Relaxed surfaces of FeF3 (Cmcm)

Miller indices refer to the conventional cell with roughly a = 7.4 Å, b = 12.8 Å, c = 7.5 Å. A slab's termination, or an adsorbate's site, needn't be the most stable one. Unless it was free, the lattice is the bulk crystal's, which may come from another functional.

A (110) slab (72 F and 24 Fe atoms), relaxed in r2SCAN+U with the first 24 atoms held:
96
Lattice="7.5318 0 0 0 14.757 0 0 0 26.9787" pbc="T T F"
F 4.061 2.345 12.129
F 7.237 2.345 12.129
F 0.314 4.993 12.1
F 3.452 4.993 12.1
F 4.061 9.723 12.129
F 7.237 9.723 12.129
F 0.314 12.371 12.1
F 3.452 12.371 12.1
F 1.883 3.255 13.512
Fe 0 3.686 13.489
Fe 3.765 3.686 13.489
F 5.649 4.113 13.465
F 1.883 10.633 13.512
Fe 0 11.065 13.489
Fe 3.765 11.065 13.489
F 5.649 11.491 13.465
F 0.306 5.043 14.842
F 3.46 5.043 14.842
F 0.306 12.421 14.842
F 3.46 12.421 14.842
F 4.079 2.384 14.88
F 7.218 2.384 14.88
F 4.079 9.763 14.88
F 7.218 9.763 14.88
F 1.879 7.296 6.231
F 1.881 14.674 6.228
Fe 1.882 7.228 7.977
Fe 1.884 14.607 7.975
F 0.421 5.976 8.409
F 3.335 5.984 8.421
F 0.424 13.355 8.409
F 3.336 13.363 8.421
F 0.574 1.177 8.57
F 3.205 1.188 8.555
F 0.573 8.555 8.571
F 3.204 8.566 8.556
F 0.33 3.656 9.796
F 3.438 3.657 9.796
F 0.329 11.035 9.796
F 3.438 11.036 9.796
F 5.65 2.034 9.879
F 5.649 9.412 9.879
F 5.65 5.194 10.171
F 5.65 12.573 10.171
Fe 0.005 1.803 10.299
Fe 3.76 1.803 10.299
Fe 0.03 5.514 10.258
Fe 3.739 5.513 10.258
Fe 0.005 9.182 10.299
Fe 3.76 9.181 10.299
Fe 0.03 12.893 10.258
Fe 3.74 12.892 10.258
F 1.883 6.103 10.407
F 1.883 13.481 10.408
F 4.16 7.337 10.741
F 7.137 7.336 10.742
F 4.161 14.716 10.741
F 7.138 14.715 10.741
F 1.884 1.614 10.803
F 1.884 8.993 10.803
F 0.406 0.044 16.229
F 3.363 0.044 16.229
F 5.649 5.758 16.178
F 0.406 7.423 16.229
F 3.363 7.422 16.229
F 5.649 13.137 16.178
F 5.65 1.276 16.581
F 5.65 8.654 16.581
Fe 3.795 1.867 16.724
Fe 7.507 1.868 16.724
Fe 3.772 5.573 16.681
Fe 7.528 5.573 16.681
Fe 3.795 9.245 16.724
Fe 7.507 9.247 16.724
Fe 3.772 12.951 16.681
Fe 7.528 12.951 16.681
F 1.884 2.191 16.819
F 1.884 9.57 16.819
F 1.883 5.342 17.111
F 1.883 12.72 17.111
F 4.092 3.722 17.167
F 7.208 3.723 17.169
F 4.092 11.101 17.167
F 7.208 11.102 17.169
F 4.327 6.195 18.419
F 6.959 6.202 18.406
F 4.327 13.573 18.419
F 6.958 13.581 18.406
F 4.186 1.407 18.572
F 7.103 1.402 18.562
F 4.186 8.785 18.572
F 7.104 8.78 18.562
Fe 5.65 0.155 18.997
Fe 5.65 7.533 18.996
F 5.654 0.084 20.743
F 5.655 7.462 20.743

A (110) slab (72 F and 24 Fe atoms), relaxed in r2SCAN+U with the first 40 atoms held:
96
Lattice="7.5318 0 0 0 14.757 0 0 0 25.67" pbc="T T F"
F 1.883 3.255 10.813
Fe 0 3.686 10.79
Fe 3.765 3.686 10.79
F 5.649 4.113 10.766
F 1.883 10.633 10.813
Fe 0 11.065 10.79
Fe 3.765 11.065 10.79
F 5.649 11.491 10.766
F 0.306 5.043 12.144
F 3.46 5.043 12.144
F 0.306 12.421 12.144
F 3.46 12.421 12.144
F 4.079 2.384 12.181
F 7.218 2.384 12.181
F 4.079 9.763 12.181
F 7.218 9.763 12.181
F 4.071 7.352 13.489
F 7.226 7.352 13.489
F 4.071 14.731 13.489
F 7.226 14.731 13.489
F 1.883 1.631 13.619
F 1.883 9.009 13.619
F 5.649 5.126 13.782
F 5.649 12.504 13.782
Fe 0 1.82 14.002
Fe 3.766 1.82 14.002
Fe 0 5.507 14.001
Fe 3.766 5.507 14.001
Fe 0 9.198 14.002
Fe 3.766 9.198 14.002
Fe 0 12.885 14.001
Fe 3.766 12.885 14.001
F 1.883 5.886 14.225
F 1.883 13.264 14.225
F 5.649 2.013 14.389
F 5.649 9.391 14.389
F 0.295 3.664 14.499
F 3.471 3.664 14.499
F 0.295 11.043 14.499
F 3.471 11.043 14.499
F 5.649 1.96 6.743
F 4.043 4.213 6.748
F 7.254 4.212 6.747
F 5.649 9.339 6.743
F 4.043 11.591 6.747
F 7.254 11.591 6.748
F 1.883 2.333 6.986
F 1.883 9.712 6.986
F 0.111 0.156 7.318
F 3.655 0.156 7.319
Fe 3.802 2.206 7.284
Fe 7.495 2.206 7.284
F 1.883 5.596 7.339
F 0.111 7.534 7.319
F 3.655 7.534 7.318
Fe 3.803 9.584 7.284
Fe 7.495 9.585 7.284
F 1.883 12.974 7.339
Fe 0.013 5.736 7.773
Fe 3.753 5.736 7.773
Fe 0.013 13.114 7.773
Fe 3.753 13.114 7.773
F 5.649 5.931 8.066
F 5.649 13.31 8.066
F 3.979 2.585 9.243
F 7.318 2.585 9.243
F 3.979 9.964 9.243
F 7.318 9.964 9.243
F 0.332 5.208 9.524
F 3.433 5.208 9.524
F 0.332 12.586 9.524
F 3.433 12.586 9.524
F 0.339 1.215 15.79
F 3.426 1.215 15.79
F 4.068 6.012 15.827
F 7.23 6.012 15.827
F 0.339 8.593 15.79
F 3.426 8.593 15.79
F 4.068 13.391 15.827
F 7.23 13.39 15.827
F 5.649 0.403 16.91
F 5.649 7.782 16.91
F 1.883 6.869 17.008
F 1.883 14.247 17.008
Fe 3.77 7.328 17.196
Fe 7.528 7.328 17.196
Fe 3.77 14.707 17.196
Fe 7.528 14.707 17.196
F 0.269 1.187 18.357
F 3.498 1.187 18.357
F 4.091 6.134 18.389
F 7.207 6.135 18.389
F 0.268 8.565 18.357
F 3.497 8.566 18.357
F 4.09 13.513 18.389
F 7.207 13.513 18.389

A (100) slab (72 F and 24 Fe atoms), relaxed in r2SCAN+U with the first 40 atoms held:
96
Lattice="7.5318 0 0 0 12.7502 0 0 0 28.9994" pbc="T T F"
F 4.071 1.337 11.271
F 7.226 1.337 11.271
F 0.306 11.414 11.271
F 3.46 11.414 11.271
Fe 0 0 12.643
Fe 3.766 0 12.643
F 1.883 0.44 12.645
F 0.314 3.615 12.642
F 3.452 3.615 12.642
F 4.079 9.136 12.642
F 7.218 9.136 12.642
F 5.649 12.31 12.645
F 4.061 1.342 14
F 7.237 1.342 14
F 0.295 11.409 14
F 3.471 11.409 14
F 5.649 3.541 14.264
F 1.883 9.209 14.264
Fe 0 3.185 14.5
Fe 3.765 3.185 14.5
Fe 0 9.565 14.5
Fe 3.766 9.565 14.5
F 1.883 2.824 14.737
F 5.649 9.926 14.737
F 0.306 5.039 14.986
F 3.46 5.039 14.986
F 4.071 7.712 14.986
F 7.226 7.712 14.986
F 4.079 2.76 16.356
F 7.218 2.76 16.356
F 5.649 5.935 16.36
Fe 0 6.375 16.357
Fe 3.766 6.375 16.357
F 1.883 6.815 16.36
F 0.314 9.99 16.356
F 3.452 9.99 16.356
F 0.295 5.034 17.715
F 3.471 5.034 17.715
F 4.061 7.717 17.715
F 7.237 7.717 17.715
F 1.882 2.769 6.284
F 5.647 9.982 6.284
F 0.561 5.076 7.652
F 3.189 5.073 7.671
F 4.327 7.675 7.652
F 6.955 7.678 7.671
Fe 1.881 3.625 7.807
Fe 5.647 9.125 7.807
F 0.463 2.831 8.891
F 3.311 2.817 8.884
F 4.228 9.919 8.891
F 7.077 9.933 8.884
F 5.647 5.833 9.02
Fe 0.001 6.375 8.962
Fe 3.767 6.376 8.962
F 1.881 6.917 9.02
F 0.335 5.035 10.334
F 3.429 5.034 10.334
F 4.101 7.716 10.334
F 7.195 7.716 10.334
F 5.648 3.418 10.666
F 1.882 9.332 10.666
Fe 0.037 3.169 10.771
Fe 3.726 3.17 10.77
Fe 3.802 9.581 10.771
Fe 7.492 9.581 10.771
F 1.882 2.737 10.928
F 5.648 10.013 10.928
F 5.648 3.641 18.073
F 1.882 9.109 18.073
Fe 3.802 3.208 18.226
Fe 7.492 3.209 18.226
Fe 0.036 9.542 18.226
Fe 3.726 9.541 18.227
F 1.882 2.966 18.338
F 5.648 9.784 18.338
F 4.106 1.334 18.653
F 7.181 1.339 18.658
F 0.341 11.416 18.654
F 3.415 11.412 18.658
Fe 3.762 0 20.039
Fe 7.528 0 20.039
F 1.881 0.547 19.986
F 5.647 12.203 19.986
F 4.226 3.548 20.106
F 7.08 3.558 20.114
F 0.46 9.202 20.106
F 3.315 9.192 20.114
Fe 5.646 2.751 21.186
Fe 1.881 9.999 21.186
F 4.339 1.303 21.328
F 6.968 1.302 21.345
F 0.573 11.447 21.328
F 3.202 11.448 21.345
F 5.639 3.609 22.708
F 1.873 9.141 22.708

A (010) slab (36 F and 12 Fe atoms), relaxed in r2SCAN+U with the first 12 atoms held:
48
Lattice="7.4297 0 0 0 7.5318 0 0 0 26.8902" pbc="T T F"
F 2.346 0.306 12.109
F 5.075 0.295 12.104
F 2.346 3.46 12.109
F 5.075 3.471 12.104
F 3.72 5.649 13.005
Fe 3.717 0 13.445
Fe 3.717 3.766 13.445
F 3.72 1.883 13.885
F 2.346 4.071 14.782
F 5.075 4.061 14.787
F 2.346 7.226 14.782
F 5.075 7.237 14.787
F 0.001 1.883 6.149
Fe 0 1.883 7.896
F 1.283 0.477 8.423
F 6.158 0.489 8.437
F 1.274 3.278 8.436
F 6.148 3.288 8.424
F 3.717 4.15 9.786
F 3.718 7.147 9.786
Fe 1.875 0.036 10.231
Fe 5.561 0.033 10.235
F 2.345 1.883 10.192
F 5.095 1.883 10.201
Fe 1.875 3.732 10.231
Fe 5.561 3.731 10.235
F 1.556 5.649 10.241
F 5.879 5.649 10.248
F 0.003 0.316 10.727
F 0.001 3.45 10.727
F 0.003 4.082 16.163
F 0.001 7.216 16.163
F 1.556 1.883 16.649
F 5.879 1.883 16.643
Fe 1.874 3.802 16.659
Fe 5.561 3.799 16.655
F 2.345 5.649 16.698
F 5.095 5.649 16.689
Fe 1.874 7.498 16.659
Fe 5.561 7.496 16.655
F 3.717 0.384 17.104
F 3.718 3.381 17.104
F 1.283 4.243 18.467
F 6.158 4.255 18.453
F 1.274 7.044 18.454
F 6.148 7.053 18.466
Fe 0 5.649 18.995
F 0.001 5.648 20.742
